Relaxed structures from a DFT study of these cases:
- solid Cu(acac)2; molecular crystal, 2 formula units per primitive cell
- gaseous Cu(acac)2; 2 formula units per primitive cell

They can include metastable forms, forms that only their symmetry keeps from distorting, and reference structures, such as a clean host or a free molecule. Many lattices were held, and may come from another functional.

The crystal (CuC10H14O4, net moment 2 μB), relaxed in rev-vdW-DF2 with the lattice free:
{"group": "P2_1/c", "cell": {"a": 10.265, "b": 4.621, "c": 14.924, "beta": 131.1}, "sites": [["C", "4e", 0.0473, 0.0255, 0.6634], ["C", "4e", 0.1208, 0.0804, 0.4269], ["C", "4e", 0.1974, 0.5842, 0.1903], ["C", "4e", 0.2701, 0.567, 0.9486], ["C", "4e", 0.3687, 0.056, 0.7879], ["Cu", "2a", 0, 0, 0], ["H", "4e", 0.062, 0.2047, 0.7172], ["H", "4e", 0.2372, 0.6273, 0.8644], ["H", "4e", 0.2991, 0.7317, 0.4986], ["H", "4e", 0.377, 0.1196, 0.8626], ["H", "4e", 0.3797, 0.2446, 0.2524], ["H", "4e", 0.3848, 0.0731, 0.5018], ["H", "4e", 0.4766, 0.5882, 0.3192], ["O", "4e", 0.1608, 0.2078, 0.9969], ["O", "4e", 0.2011, 0.7043, 0.636]]}
